Relaxed crystal structures

GaAsO4 (Pnma), relaxed in r2SCAN+rVV10:
{"group": "Pnma", "cell": {"a": 8.9, "b": 6.319, "c": 4.749}, "sites": [["Ga", "4a", 0, 0, 0], ["As", "4c", 0.1808, 0.25, 0.4695], ["O", "4c", 0.1168, 0.25, 0.808], ["O", "4c", 0.3721, 0.25, 0.4046], ["O", "8d", 0.1241, 0.0258, 0.317]]}

GaAsO4 (P21/c), relaxed in r2SCAN+rVV10:
{"group": "P2_1/n", "cell": {"a": 7.387, "b": 8.007, "c": 4.947, "beta": 104.69}, "sites": [["Ga", "4e", 0.171, 0.4619, 0.7642], ["As", "4e", 0.0714, 0.1992, 0.2192], ["O", "4e", 0.019, 0.3728, 0.392], ["O", "4e", 0.2579, 0.1027, 0.4206], ["O", "4e", 0.1319, 0.2629, 0.9324], ["O", "4e", 0.8875, 0.0705, 0.149]]}

GaAsO4 (C2221), relaxed in r2SCAN+rVV10:
{"group": "C222_1", "cell": {"a": 6.957, "b": 6.885, "c": 7.027}, "sites": [["Ga", "4b", 0, 0.1669, 0.25], ["As", "4a", 0.3373, 0, 0], ["O", "8c", 0.2096, 0.013, 0.2034], ["O", "8c", 0.4762, 0.1986, 0.9738]]}

GaSbO4 (P21212), relaxed in r2SCAN+rVV10:
{"group": "P2_12_12", "cell": {"a": 4.987, "b": 4.537, "c": 5.576}, "sites": [["Ga", "2a", 0, 0, 0.9297], ["Sb", "2b", 0, 0.5, 0.3972], ["O", "4c", 0.1771, 0.2729, 0.1392], ["O", "4c", 0.332, 0.7384, 0.3625]]}

GaAsO4 (Cmcm), relaxed in r2SCAN+rVV10:
{"group": "Cmcm", "cell": {"a": 5.397, "b": 7.879, "c": 6.195}, "sites": [["Ga", "4a", 0, 0, 0], ["As", "4c", 0, 0.3494, 0.25], ["O", "8f", 0, 0.2389, 0.0215], ["O", "8g", 0.2555, 0.4805, 0.25]]}

GaAsO4 (Imma), relaxed in r2SCAN+rVV10:
{"group": "Imma", "cell": {"a": 5.628, "b": 6.43, "c": 6.754}, "sites": [["Ga", "4a", 0, 0, 0], ["As", "4e", 0, 0.25, 0.4115], ["O", "8h", 0, 0.0276, 0.2812], ["O", "8i", 0.2242, 0.25, -0.0224]]}

GaAsO4 (P2/c), relaxed in r2SCAN+rVV10:
{"group": "P2/c", "cell": {"a": 11.257, "b": 4.853, "c": 8.543, "beta": 91.13}, "sites": [["Ga", "2e", 0, 0.9606, 0.25], ["As", "2f", 0.5, 0.5491, 0.25], ["As", "4g", 0.1656, 0.2957, 0.0283], ["Ga", "4g", 0.6653, 0.789, 0.5292], ["O", "4g", 0.2871, 0.1473, 0.952], ["O", "4g", 0.1304, 0.1726, 0.206], ["O", "4g", 0.0455, 0.2684, 0.9094], ["O", "4g", 0.7991, 0.6299, 0.4496], ["O", "4g", 0.6194, 0.6526, 0.7185], ["O", "4g", 0.533, 0.7583, 0.4016]]}
